Relaxed point defects in InAlGeS (I212121)

Each is one defect in a periodic cell, named by the atoms that it adds and removes. Nearby atoms may have rearranged, and its site needn't be the most stable one. Unless it was free, the lattice is the bulk crystal's, which may come from another functional.

One S vacancy (Al12Ge12In12S11, charge +2), relaxed in r2SCAN:
47
Lattice="-2.8003 -8.8138 -6.0157 2.8003 -8.8138 6.0157 -11.2011 0 0" pbc="T T T"
Ge -2.802 -7.31 -4.805
S -11.266 -10.298 -4.689
S -5.585 -10.316 -4.683
Ge -8.406 -7.375 -4.723
In -4.051 -8.762 -3.091
In -1.514 -5.882 -3.097
In -7.077 -11.756 -2.965
In -1.591 -11.827 -3.033
In -9.634 -8.871 -3.041
In -7.196 -5.874 -3.044
Ge -2.846 -10.26 -1.391
S -11.161 -7.345 -1.386
S -5.645 -7.342 -1.391
Ge -2.742 -4.442 -1.356
S -11.206 -13.201 -1.316
Ge -8.382 -10.299 -1.29
Ge -8.402 -4.388 -1.317
S -5.583 -13.166 -1.205
Al -1.023 -9.098 -0.353
Al -4.589 -5.596 -0.339
Al -1.426 -14.554 -0.038
Al -9.757 -11.857 0.015
Al -4.169 -11.756 0.043
Al -6.993 -8.725 0.003
Al -9.815 -5.942 -0.023
Al -1.414 -2.885 0.014
Al -9.799 -0.108 -0.015
Al -4.188 -0.114 0.049
Al -6.99 -14.588 0.064
Al -7.047 -2.869 0.052
S -2.81 -13.202 1.294
Ge -5.478 -10.13 1.34
S -8.415 -7.336 1.274
Ge -0.115 -4.523 1.318
S -8.339 -13.18 1.362
Ge 0.069 -10.348 1.39
Ge -5.671 -4.366 1.425
In -1.32 -11.775 3.02
In -6.788 -11.655 3.021
In 1.324 -8.799 2.994
In -6.937 -5.929 3.003
In -4.275 -8.794 3.196
In -1.296 -5.861 3.188
S -8.401 -10.307 4.729
Ge 0.029 -7.422 4.741
S -2.792 -10.326 4.784
Ge -5.622 -7.271 4.763

One S vacancy (Al12Ge12In12S11, charge -2), relaxed in r2SCAN:
47
Lattice="-2.8003 -8.8138 -6.0157 2.8003 -8.8138 6.0157 -11.2011 0 0" pbc="T T T"
S -11.186 -10.454 -4.679
S -5.626 -10.318 -4.696
Ge -8.463 -7.333 -4.743
Ge -2.731 -7.357 -4.627
In -7.118 -11.893 -2.987
In -1.649 -11.943 -2.992
In -4.072 -8.88 -3.016
In -9.684 -8.849 -3.044
In -7.176 -5.902 -3.02
In -1.476 -5.77 -3.02
Ge -8.369 -10.297 -1.355
S -5.603 -7.37 -1.42
S -11.184 -7.307 -1.398
Ge -2.862 -4.334 -1.382
Ge -2.749 -10.311 -1.318
Ge -8.404 -4.393 -1.322
S -11.177 -13.195 -1.231
S -5.597 -13.22 -1.204
Al -3.809 -6.309 -0.15
Al -1.811 -8.302 -0.091
Al -7.114 -14.562 0.015
Al -4.195 -11.772 0.045
Al -9.915 -11.636 0.009
Al -6.932 -8.756 -0.045
Al -9.858 -5.936 -0.027
Al -6.86 -3.005 0.011
Al -1.42 -2.953 0.042
Al -4.149 -0.043 0.01
Al -1.351 -14.634 0.06
Al -9.753 -0.128 0.066
Ge -0.275 -10.015 1.206
S -8.402 -7.358 1.198
Ge -5.343 -4.652 1.231
S -2.81 -13.229 1.335
S -8.41 -13.008 1.314
Ge -5.37 -10.028 1.414
Ge -0.24 -4.677 1.416
In -3.881 -8.339 2.933
In -6.735 -11.559 3.047
In -1.314 -11.618 2.974
In 1.231 -8.807 2.998
In -1.679 -6.379 2.955
In -6.851 -5.932 2.969
Ge -5.623 -7.393 4.701
Ge 0.057 -7.297 4.717
S -8.392 -10.329 4.815
S -2.804 -10.251 4.781

One S vacancy (Al12Ge12In12S11, charge +1, atomic moments summing to 0.5 μB), relaxed in r2SCAN:
47
Lattice="-2.8003 -8.8138 -6.0157 2.8003 -8.8138 6.0157 -11.2011 0 0" pbc="T T T"
Ge -2.804 -7.305 -4.804
S -11.292 -10.326 -4.67
S -5.573 -10.329 -4.669
Ge -8.413 -7.383 -4.736
In -4.037 -8.769 -3.077
In -1.515 -5.86 -3.092
In -1.643 -11.913 -3.014
In -9.631 -8.889 -3.041
In -7.218 -5.876 -3.037
In -7.05 -11.789 -2.936
Ge -2.839 -10.287 -1.385
S -11.163 -7.351 -1.385
S -5.637 -7.332 -1.387
Ge -2.759 -4.42 -1.359
S -11.192 -13.189 -1.286
Ge -8.356 -10.296 -1.284
Ge -8.417 -4.38 -1.307
S -5.576 -13.23 -1.233
Al -1.063 -9.067 -0.303
Al -4.56 -5.612 -0.296
Al -7.033 -14.612 0.024
Al -1.438 -14.523 -0.014
Al -9.751 -11.828 0.028
Al -4.215 -11.756 0.036
Al -6.963 -8.738 0.025
Al -9.836 -5.93 0.006
Al -7.042 -2.825 0.012
Al -9.788 -0.113 -0.015
Al -4.147 -0.108 0.035
Al -1.395 -2.946 0.061
S -2.824 -13.175 1.323
S -8.406 -7.335 1.273
S -8.329 -13.159 1.359
Ge 0.076 -10.32 1.42
Ge -5.386 -10.042 1.4
Ge -0.208 -4.657 1.413
Ge -5.69 -4.336 1.42
In -3.902 -8.423 2.937
In -1.678 -6.273 2.947
In -1.344 -11.732 3.049
In -6.734 -11.588 3.03
In 1.328 -8.778 3.047
In -6.914 -5.928 3.023
S -2.805 -10.257 4.747
Ge -5.591 -7.366 4.697
Ge 0.023 -7.342 4.741
S -8.405 -10.335 4.772

One S vacancy (Al12Ge12In12S11, charge -1, atomic moments summing to 0.5 μB), relaxed in r2SCAN:
47
Lattice="-2.8003 -8.8138 -6.0157 2.8003 -8.8138 6.0157 -11.2011 0 0" pbc="T T T"
S -11.192 -10.444 -4.686
S -5.619 -10.319 -4.701
Ge -8.454 -7.342 -4.736
Ge -2.746 -7.348 -4.689
In -1.475 -5.777 -3.058
In -7.118 -11.86 -2.98
In -1.629 -11.908 -2.991
In -4.07 -8.865 -3.046
In -9.697 -8.843 -3.037
In -7.159 -5.913 -3.014
S -5.583 -7.371 -1.397
S -11.202 -7.306 -1.376
Ge -2.838 -4.378 -1.371
S -11.172 -13.207 -1.277
Ge -8.377 -10.282 -1.349
Ge -2.756 -10.281 -1.326
Ge -8.406 -4.408 -1.32
S -5.597 -13.198 -1.212
Al -1.731 -8.364 -0.051
Al -3.86 -6.278 -0.078
Al -1.376 -14.608 0.017
Al -7.083 -14.539 0.04
Al -4.19 -11.752 0.04
Al -9.898 -11.661 -0.009
Al -6.939 -8.748 -0.035
Al -9.861 -5.932 -0.014
Al -6.878 -3.004 0.002
Al -1.421 -2.952 0.036
Al -9.751 -0.152 0.044
Al -4.176 -0.073 0.015
Ge -0.238 -10.075 1.229
S -8.408 -7.355 1.229
Ge -5.36 -4.613 1.25
S -2.812 -13.225 1.314
S -8.4 -13.014 1.318
Ge -5.39 -10.039 1.413
Ge -0.222 -4.64 1.422
In -3.931 -8.375 2.94
In -1.317 -11.667 2.986
In -6.731 -11.578 3.049
In 1.24 -8.824 2.991
In -1.674 -6.306 2.962
In -6.842 -5.927 2.954
Ge -5.626 -7.348 4.734
Ge 0.037 -7.34 4.72
S -8.396 -10.329 4.784
S -2.813 -10.266 4.76

One Ge vacancy (Al12Ge11In12S12, charge +4), relaxed in r2SCAN:
47
Lattice="-2.8003 -8.8138 -6.0157 2.8003 -8.8138 6.0157 -11.2011 0 0" pbc="T T T"
Al -6.984 -8.789 -5.939
S -11.136 -10.282 -4.776
Ge -8.443 -7.319 -4.654
S -5.496 -10.095 -4.596
In -1.465 -11.758 -3.089
In -7.003 -11.667 -2.969
In -3.867 -8.722 -2.994
In -2.126 -6.161 -2.974
In -7.115 -5.847 -3.029
In -9.716 -8.752 -2.941
S -11.097 -13.248 -1.378
Ge -8.487 -10.337 -1.325
Ge -2.629 -10.295 -1.317
S -5.556 -7.432 -1.345
S -11.324 -7.26 -1.345
Ge -8.366 -4.374 -1.339
S -5.637 -13.218 -1.246
Ge -3.186 -4.281 -0.972
Al -1.594 -14.303 -0.308
Al -7.03 -8.818 -0.058
Al -9.844 -5.891 -0.095
Al -6.927 -2.846 -0.091
Al -9.808 -11.887 0.044
Al -4.244 -11.74 -0.029
Al -1.318 -8.726 0.048
Al -7.066 -14.589 0.109
Al -4.162 -6.297 0.075
Al -1.442 -2.85 0.187
Ge -5.237 -4.249 1.104
S -8.405 -7.322 1.172
S -2.775 -13.132 1.262
Ge -5.681 -10.304 1.342
Ge 0.054 -10.295 1.342
Ge -0.018 -4.459 1.347
S -8.636 -13.37 1.44
S -2.751 -7.451 1.447
In -6.741 -5.997 2.669
In -6.957 -11.904 2.926
In -9.823 -8.787 2.95
In -1.305 -11.652 3.057
In -4.365 -8.908 3.07
In -1.233 -5.854 3.143
S -2.748 -10.17 4.73
Ge -5.64 -7.245 4.677
S -8.46 -10.36 4.751
Ge 0.141 -7.417 4.754
Al -6.753 -9.185 5.664

One Ge vacancy (Al12Ge11In12S12, charge +2), loosely relaxed in r2SCAN:
47
Lattice="-2.8003 -8.8138 -6.0157 2.8003 -8.8138 6.0157 -11.2011 0 0" pbc="T T T"
Al -6.972 -8.875 -5.935
S -11.171 -10.3 -4.687
S -5.463 -10.224 -4.698
Ge -8.395 -7.35 -4.646
In -3.709 -8.658 -3.185
In -1.881 -6.067 -3.166
In -1.522 -11.78 -3.017
In -7.077 -11.708 -3.024
In -7.116 -5.895 -2.953
In -9.685 -8.781 -2.924
S -5.496 -7.39 -1.372
S -5.631 -13.237 -1.281
Ge -8.392 -10.307 -1.312
Ge -2.734 -10.249 -1.342
S -11.284 -7.309 -1.335
Ge -8.4 -4.391 -1.312
Ge -2.853 -4.447 -1.33
S -11.188 -13.236 -1.232
Al -1.664 -14.361 -0.191
Al -9.582 -0.293 -0.187
Al -6.968 -8.746 -0.062
Al -4.27 -11.745 -0.049
Al -1.39 -8.7 0.04
Al -4.21 -5.993 0.014
Al -9.826 -5.944 -0.047
Al -6.972 -2.879 -0.015
Al -1.377 -2.941 0.017
Al -7.012 -14.649 0.05
Al -9.794 -11.801 0.052
S -8.376 -7.326 1.232
S -8.541 -13.352 1.336
S -2.85 -13.123 1.297
Ge -5.673 -10.292 1.34
Ge 0.002 -10.251 1.346
Ge -5.552 -4.376 1.308
S -2.827 -7.364 1.391
Ge 0 -4.474 1.354
In -6.929 -11.881 2.942
In -6.905 -5.857 2.934
In 1.369 -8.783 2.957
In -1.274 -11.679 3.062
In -4.375 -8.883 3.065
In -1.275 -5.882 3.089
Ge 0.083 -7.421 4.741
Ge -5.674 -7.283 4.703
S -8.395 -10.306 4.756
S -2.779 -10.239 4.76

One Ge vacancy (Al12Ge11In12S12, charge -2, atomic moments summing to 0.9 μB), relaxed in r2SCAN:
47
Lattice="-2.8003 -8.8138 -6.0157 2.8003 -8.8138 6.0157 -11.2011 0 0" pbc="T T T"
Al -12.699 -8.752 -5.696
S -5.573 -10.405 -4.891
S -11.151 -10.28 -4.686
Ge -8.371 -7.342 -4.686
In -3.919 -8.412 -3.706
In -1.721 -6.341 -3.679
In -7.099 -11.651 -3.015
In -9.749 -8.699 -2.952
In -7.045 -5.922 -2.965
In -1.543 -11.66 -2.949
Ge -2.697 -4.741 -1.571
Ge -2.923 -9.982 -1.544
S -11.22 -13.208 -1.26
S -5.583 -13.177 -1.338
Ge -8.418 -10.2 -1.32
Ge -8.382 -4.456 -1.297
S -11.179 -7.331 -1.121
S -5.64 -7.341 -1.138
Al -1.387 -3.059 -0.17
Al -4.188 -11.67 -0.115
Al -6.963 -14.588 -0.002
Al -9.815 -11.772 -0.029
Al -1.442 -8.732 0.025
Al -4.169 -5.971 0.014
Al -6.994 -2.897 0.023
Al -4.198 -0.112 -0.013
Al -7.018 -8.722 0.083
Al -9.772 -5.968 0.094
Al -1.329 -14.734 0.272
S -8.415 -13.203 1.221
S -2.857 -13.148 1.223
Ge -5.629 -10.312 1.363
Ge -0.064 -10.314 1.35
S -8.401 -7.354 1.425
S -2.819 -7.346 1.427
Ge -5.536 -4.383 1.351
Ge 0.042 -4.379 1.36
In -1.265 -11.887 3.015
In -6.909 -11.818 3.039
In 1.255 -8.891 3.065
In -4.418 -8.842 3.101
In -1.182 -5.879 3.059
In -6.849 -5.821 3.074
S -8.373 -10.314 4.744
S -2.8 -10.32 4.702
Ge 0.081 -7.359 4.784
Ge -5.677 -7.332 4.813

One Ge vacancy (Al12Ge11In12S12, charge +1, atomic moments summing to 0.5 μB), loosely relaxed in r2SCAN:
47
Lattice="-2.8003 -8.8138 -6.0157 2.8003 -8.8138 6.0157 -11.2011 0 0" pbc="T T T"
Al -12.465 -8.803 -5.861
S -5.557 -10.372 -4.817
Ge -8.387 -7.349 -4.667
S -11.15 -10.279 -4.649
In -1.68 -6.369 -3.478
In -4.021 -8.626 -3.274
In -7.106 -11.708 -3.02
In -1.557 -11.718 -3.001
In -7.141 -5.875 -2.962
In -9.672 -8.767 -2.924
Ge -2.702 -4.672 -1.539
Ge -2.805 -10.122 -1.409
S -5.591 -13.198 -1.32
Ge -8.392 -10.285 -1.301
S -11.22 -7.336 -1.253
S -5.6 -7.339 -1.268
Ge -8.421 -4.398 -1.283
S -11.216 -13.247 -1.222
Al -1.665 -14.433 -0.131
Al -4.262 -11.688 -0.084
Al -1.35 -3.009 -0.101
Al -6.962 -14.594 0.017
Al -9.799 -11.798 0.041
Al -7.002 -8.735 0.008
Al -1.397 -8.7 0.05
Al -9.803 -5.965 0.017
Al -4.161 -5.971 -0.016
Al -6.993 -2.871 0.002
Al -4.209 -0.109 0.043
S -8.454 -13.281 1.29
S -2.878 -13.098 1.259
S -8.39 -7.339 1.321
Ge -5.539 -4.373 1.29
Ge -5.662 -10.281 1.359
Ge -0.021 -10.277 1.36
S -2.82 -7.354 1.405
Ge 0.019 -4.446 1.359
In -6.923 -11.8 3.024
In 1.358 -8.841 3.015
In -6.852 -5.851 2.969
In -1.231 -11.792 3.052
In -4.365 -8.873 3.074
In -1.257 -5.879 3.063
S -2.779 -10.301 4.718
Ge 0.037 -7.434 4.73
Ge -5.613 -7.28 4.722
S -8.348 -10.189 4.881

One Ge vacancy (Al12Ge11In12S12, charge -1, atomic moments summing to 0.5 μB), loosely relaxed in r2SCAN:
47
Lattice="-2.8003 -8.8138 -6.0157 2.8003 -8.8138 6.0157 -11.2011 0 0" pbc="T T T"
Al -12.478 -8.743 -5.767
S -5.561 -10.441 -4.898
S -11.115 -10.29 -4.661
Ge -8.369 -7.366 -4.689
In -2.064 -6.412 -3.965
In -4.244 -8.42 -3.332
In -7.1 -11.657 -3.011
In -1.588 -11.643 -2.988
In -7.08 -5.884 -2.995
In -9.718 -8.682 -2.898
Ge -2.636 -4.834 -1.651
Ge -2.9 -10.01 -1.469
S -11.218 -13.156 -1.325
S -5.579 -13.176 -1.341
Ge -8.399 -10.213 -1.302
Ge -8.396 -4.452 -1.277
S -11.21 -7.311 -1.164
S -5.679 -7.298 -1.086
Al -1.344 -3.085 -0.166
Al -4.228 -11.662 -0.103
Al -6.941 -14.585 -0.007
Al -9.785 -11.791 -0.017
Al -1.393 -8.731 0.046
Al -4.12 -5.964 0.015
Al -6.967 -2.898 0.008
Al -4.169 -0.117 -0.002
Al -7.04 -8.722 0.108
Al -9.78 -5.997 0.082
Al -1.372 -14.558 0.152
S -8.46 -13.289 1.229
S -2.881 -13.099 1.213
Ge -5.506 -4.376 1.332
Ge -5.667 -10.317 1.367
Ge -0.02 -10.326 1.373
S -2.793 -7.362 1.433
S -8.409 -7.348 1.438
Ge 0.043 -4.42 1.364
In -1.241 -11.898 3.029
In -6.923 -11.833 3.047
In -6.836 -5.818 3.032
In -4.361 -8.874 3.055
In 1.281 -8.873 3.088
In -1.185 -5.892 3.081
S -2.764 -10.327 4.693
Ge -5.58 -7.317 4.728
Ge 0.103 -7.35 4.806
S -8.333 -10.209 4.881

One Ge vacancy (Al12Ge11In12S12, charge -3, atomic moments summing to 0.4 μB), loosely relaxed in r2SCAN:
47
Lattice="-2.8003 -8.8138 -6.0157 2.8003 -8.8138 6.0157 -11.2011 0 0" pbc="T T T"
Al -12.763 -8.771 -5.616
S -11.131 -10.288 -4.673
Ge -8.372 -7.333 -4.691
In -1.982 -6.23 -3.965
In -3.921 -8.517 -3.715
In -7.103 -11.657 -2.991
In -1.582 -11.601 -2.959
In -7.008 -5.938 -2.968
In -9.777 -8.653 -2.944
Ge -2.649 -4.836 -1.607
Ge -2.992 -9.983 -1.516
S -11.182 -13.082 -1.378
S -5.579 -13.187 -1.333
Ge -8.407 -10.151 -1.331
Ge -8.361 -4.474 -1.297
S -11.204 -7.327 -1.104
S -5.644 -7.328 -1.098
Al -1.402 -3.128 -0.195
Al -4.184 -11.67 -0.089
Al -6.977 -14.589 -0.01
Al -9.788 -11.729 -0.042
Al -1.453 -8.768 0.03
Al -4.139 -5.973 0.024
Al -6.975 -2.912 0.04
Al -4.161 -0.096 0.006
Al -7.01 -8.716 0.107
Al -9.772 -5.984 0.1
Al -1.213 -14.564 0.201
S -2.795 -1.657 1.1
S -8.395 -13.167 1.196
S -2.865 -13.139 1.205
Ge -5.628 -10.309 1.393
Ge -0.071 -10.334 1.373
S -8.406 -7.363 1.447
S -2.81 -7.359 1.448
Ge -5.511 -4.402 1.367
Ge 0.051 -4.382 1.366
In -1.25 -11.937 3.041
In -6.909 -11.824 3.053
In 1.248 -8.911 3.092
In -4.421 -8.834 3.132
In -1.143 -5.903 3.076
In -6.834 -5.835 3.077
S -8.392 -10.375 4.73
S -2.781 -10.311 4.725
Ge 0.165 -7.327 4.838
Ge -5.723 -7.359 4.858

One Al vacancy (Al11Ge12In12S12, charge -3), loosely relaxed in r2SCAN:
47
Lattice="-2.8003 -8.8138 -6.0157 2.8003 -8.8138 6.0157 -11.2011 0 0" pbc="T T T"
S -5.588 -10.304 -4.756
S -11.205 -10.284 -4.693
Ge -2.811 -7.335 -4.731
Ge -8.347 -7.436 -4.605
In -1.469 -5.829 -3.086
In -1.536 -11.782 -2.983
In -4.086 -8.802 -3.029
In -7.091 -5.863 -2.991
In -9.518 -8.872 -2.794
In -7.238 -11.634 -2.736
Ge -2.848 -4.343 -1.462
S -11.338 -13.308 -1.433
Ge -2.799 -10.25 -1.321
S -11.192 -7.268 -1.306
S -5.592 -7.289 -1.251
Ge -8.354 -4.359 -1.305
S -5.604 -13.264 -1.213
Ge -8.703 -10.438 -0.883
Al -1.423 -14.693 -0.151
Al -1.43 -2.872 -0.077
Al -4.201 -11.804 0.002
Al -7.067 -8.744 -0.025
Al -1.333 -8.746 0.027
Al -9.801 -5.876 -0.002
Al -4.201 -5.815 -0.001
Al -9.801 -0.1 0
Al -4.201 -0.117 0.003
Al -6.97 -2.87 0.079
Al -6.976 -14.691 0.152
Ge 0.305 -10.441 0.883
S -2.796 -13.264 1.212
S -2.809 -7.29 1.249
Ge -5.603 -10.248 1.324
S -8.41 -7.267 1.305
Ge -0.045 -4.363 1.306
S -8.265 -13.309 1.434
Ge -5.554 -4.345 1.461
In -1.164 -11.632 2.735
In 1.117 -8.872 2.794
In -6.865 -11.784 2.983
In -4.314 -8.802 3.031
In -1.309 -5.867 2.993
In -6.933 -5.828 3.088
Ge -0.053 -7.44 4.61
S -8.397 -10.286 4.695
Ge -5.589 -7.332 4.731
S -2.813 -10.302 4.759

One Al vacancy (Al11Ge12In12S12, charge -2, atomic moments summing to 0.5 μB), loosely relaxed in r2SCAN:
47
Lattice="-2.8003 -8.8138 -6.0157 2.8003 -8.8138 6.0157 -11.2011 0 0" pbc="T T T"
S -11.192 -10.286 -4.712
S -5.644 -10.323 -4.689
Ge -2.816 -7.328 -4.731
Ge -8.339 -7.437 -4.63
In -1.456 -5.836 -3.094
In -1.533 -11.79 -2.989
In -4.092 -8.807 -3.044
In -7.102 -5.874 -2.994
In -9.61 -8.842 -2.868
In -7.371 -11.787 -2.639
S -11.334 -13.302 -1.434
Ge -2.817 -4.372 -1.435
Ge -2.794 -10.245 -1.338
S -11.183 -7.239 -1.33
Ge -8.344 -4.358 -1.308
S -5.605 -13.25 -1.206
S -5.615 -7.324 -1.249
Ge -8.773 -10.308 -0.899
Al -1.419 -14.685 -0.154
Al -4.202 -11.773 0.003
Al -7.076 -8.717 0.049
Al -1.322 -8.72 -0.048
Al -9.801 -5.851 0
Al -4.201 -5.868 0
Al -6.946 -2.854 0.036
Al -1.455 -2.854 -0.033
Al -9.8 -0.084 -0.001
Al -4.201 -0.144 0.001
Al -6.981 -14.682 0.158
Ge 0.378 -10.311 0.896
S -2.796 -13.251 1.205
S -2.786 -7.325 1.246
Ge -5.608 -10.241 1.343
S -8.419 -7.238 1.331
Ge -0.058 -4.361 1.309
S -8.272 -13.302 1.435
Ge -5.586 -4.376 1.435
In -1.03 -11.785 2.637
In 1.211 -8.843 2.867
In -6.868 -11.79 2.988
In -4.307 -8.805 3.047
In -1.301 -5.878 2.994
In -6.947 -5.837 3.097
Ge -0.06 -7.439 4.632
S -8.41 -10.288 4.713
S -2.758 -10.323 4.692
Ge -5.582 -7.325 4.734

One Al vacancy (Al11Ge12In12S12, charge -4, atomic moments summing to 0.5 μB), loosely relaxed in r2SCAN:
47
Lattice="-2.8003 -8.8138 -6.0157 2.8003 -8.8138 6.0157 -11.2011 0 0" pbc="T T T"
S -5.503 -10.272 -4.93
Ge -2.853 -7.394 -4.727
S -11.244 -10.29 -4.621
Ge -8.301 -7.446 -4.535
In -1.56 -5.805 -3.124
In -1.583 -11.813 -3
In -4.159 -8.873 -3.011
In -7.062 -5.859 -2.927
In -9.538 -8.864 -2.758
In -7.027 -11.456 -2.634
Ge -2.961 -4.255 -1.591
S -11.37 -13.367 -1.472
Ge -2.797 -10.278 -1.311
S -11.208 -7.227 -1.343
S -5.601 -13.33 -1.175
S -5.597 -7.283 -1.192
Ge -8.321 -4.348 -1.239
Ge -8.783 -10.427 -0.836
Al -1.447 -14.757 -0.181
Al -1.44 -2.881 -0.216
Al -4.2 -11.851 0.001
Al -7.101 -8.753 0.005
Al -1.298 -8.754 -0.006
Al -9.802 -5.883 0.001
Al -4.201 -5.731 -0.001
Al -9.801 -0.125 0.001
Al -4.202 -0.094 0.002
Al -6.953 -14.757 0.184
Al -6.962 -2.883 0.218
Ge 0.383 -10.429 0.836
S -2.799 -13.329 1.176
S -2.803 -7.283 1.189
Ge -0.083 -4.35 1.24
Ge -5.603 -10.278 1.312
S -8.393 -7.227 1.343
S -8.233 -13.366 1.472
Ge -5.441 -4.258 1.592
In -1.375 -11.451 2.635
In 1.137 -8.865 2.757
In -1.339 -5.862 2.928
In -6.817 -11.812 2.999
In -4.237 -8.874 3.009
In -6.84 -5.808 3.126
Ge -0.1 -7.447 4.539
S -8.358 -10.29 4.623
Ge -5.543 -7.397 4.729
S -2.899 -10.273 4.934

One In vacancy (Al12Ge12In11S12, charge -3), loosely relaxed in r2SCAN:
47
Lattice="-2.8003 -8.8138 -6.0157 2.8003 -8.8138 6.0157 -11.2011 0 0" pbc="T T T"
Al -7.106 -8.795 -5.92
S -11.163 -10.294 -4.811
S -5.588 -10.264 -4.771
Ge -2.762 -7.348 -4.7
Ge -8.743 -7.774 -4.361
In -7.257 -6.072 -3.147
In -12.615 -11.643 -3.047
In -4.106 -8.802 -3.017
In -1.398 -5.961 -2.971
In -7.241 -11.618 -2.853
Ge -8.729 -9.893 -1.661
Ge -8.344 -4.49 -1.386
S -11.16 -13.174 -1.293
S -5.587 -13.223 -1.263
Ge -2.765 -10.244 -1.325
Ge -2.756 -4.447 -1.343
S -11.16 -7.351 -1.22
S -5.589 -7.348 -1.236
Al -9.615 -11.684 -0.109
Al -7.106 -8.838 -0.102
Al -1.358 -14.608 -0.024
Al -4.176 -11.808 -0.022
Al -1.356 -8.702 0.015
Al -9.814 -5.93 0
Al -4.198 -5.931 0.023
Al -7.015 -2.901 -0.036
Al -1.395 -2.869 0.001
Al -9.758 -0.108 -0.013
Al -6.844 -14.786 0.131
S -8.375 -13.264 1.261
S -2.78 -13.223 1.262
Ge -5.638 -10.288 1.281
Ge 0.043 -10.304 1.301
S -8.392 -7.333 1.299
S -2.798 -7.333 1.336
Ge 0.045 -4.351 1.354
Ge -5.549 -4.343 1.355
In -6.862 -11.831 2.965
In -1.247 -11.776 2.991
In -4.351 -8.852 3.008
In 1.254 -8.796 3.016
In -6.856 -5.861 2.999
In -1.255 -5.818 3.04
S -8.393 -10.292 4.69
S -2.773 -10.301 4.699
Ge -5.568 -7.326 4.706
Ge -0.029 -7.343 4.732

One In vacancy (Al12Ge12In11S12, charge -2, atomic moments summing to 0.5 μB), loosely relaxed in r2SCAN:
47
Lattice="-2.8003 -8.8138 -6.0157 2.8003 -8.8138 6.0157 -11.2011 0 0" pbc="T T T"
Al -7.065 -8.879 -5.945
S -11.15 -10.274 -4.806
S -5.554 -10.287 -4.785
Ge -2.753 -7.35 -4.706
Ge -8.62 -7.804 -4.34
In -1.43 -11.63 -3.067
In -7.202 -6.07 -3.051
In -4.08 -8.806 -3.013
In -1.409 -5.966 -2.967
In -7.185 -11.606 -2.92
Ge -8.616 -9.822 -1.711
Ge -8.373 -4.481 -1.367
S -11.172 -13.17 -1.312
Ge -2.78 -10.269 -1.313
Ge -2.745 -4.446 -1.347
S -5.635 -13.282 -1.199
S -11.157 -7.368 -1.229
S -5.553 -7.323 -1.22
Al -9.704 -11.636 -0.175
Al -7.07 -8.756 -0.078
Al -1.367 -14.61 -0.005
Al -4.209 -11.83 -0.015
Al -1.376 -8.696 0.008
Al -9.833 -5.94 0.011
Al -4.171 -5.91 0.039
Al -7.023 -2.89 -0.039
Al -1.371 -2.885 -0.02
Al -9.772 -0.127 -0.02
Al -6.961 -14.811 0.176
S -8.407 -13.21 1.218
S -2.811 -13.244 1.29
Ge -5.656 -10.289 1.273
Ge 0.024 -10.287 1.295
S -8.398 -7.316 1.33
S -2.796 -7.328 1.348
Ge -5.553 -4.336 1.345
Ge 0.035 -4.361 1.363
In -6.87 -11.828 2.96
In -1.237 -11.807 2.97
In -4.352 -8.85 2.991
In 1.24 -8.796 3.024
In -6.834 -5.847 3.004
In -1.277 -5.81 3.056
S -8.394 -10.3 4.672
S -2.772 -10.318 4.668
Ge -5.589 -7.357 4.7
Ge -0.043 -7.332 4.741

One interstitial S atom (Al12Ge12In12S13, charge -2), loosely relaxed in r2SCAN:
49
Lattice="-2.8003 -8.8138 -6.0157 2.8003 -8.8138 6.0157 -11.2011 0 0" pbc="T T T"
S -5.582 -10.29 -4.78
S -11.29 -10.176 -4.775
Ge -8.382 -7.445 -4.595
Ge -2.875 -7.358 -4.598
In -7.459 -11.705 -3.522
In -1.491 -11.854 -3.065
In -7.07 -5.91 -2.974
In -9.643 -8.933 -2.927
In -4.099 -8.876 -2.902
In -1.569 -5.922 -2.903
Ge -8.548 -4.364 -1.522
Ge -8.258 -10.481 -1.375
S -11.14 -7.401 -1.351
Ge -2.739 -10.426 -1.343
S -5.538 -7.325 -1.261
S -11.215 -13.249 -1.218
Ge -2.783 -4.401 -1.212
S -5.447 -13.187 -0.784
Al -7.312 -2.664 -0.262
Al -1.271 -8.932 -0.098
Al -6.93 -8.8 -0.083
Al -9.75 -5.957 -0.065
Al -9.86 -17.566 -0.01
Al -9.739 -11.902 0
Al -1.304 -2.879 0.011
Al -4.182 -0.049 -0.017
Al -6.914 -14.624 0.138
Al -1.416 -14.626 0.076
Al -4.103 -11.766 0.241
Al -4.111 -5.81 0.324
Ge -6.125 -4.351 0.894
S -2.623 -7.609 1.125
S -8.383 -7.415 1.175
S -8.481 -13.32 1.348
Ge 0.134 -10.341 1.34
Ge 0.058 -4.501 1.297
Ge -5.531 -10.149 1.402
S -2.698 -13.215 1.466
S -3.67 -5.209 2.508
In -6.994 -11.706 2.841
In -6.817 -5.774 2.946
In 1.281 -8.743 2.994
In -4.242 -8.631 3.007
In -1.361 -5.812 3.039
In -1.175 -11.748 3.07
S -8.397 -10.217 4.72
S -2.818 -10.222 4.651
Ge -0.022 -7.279 4.687
Ge -5.577 -7.233 4.73
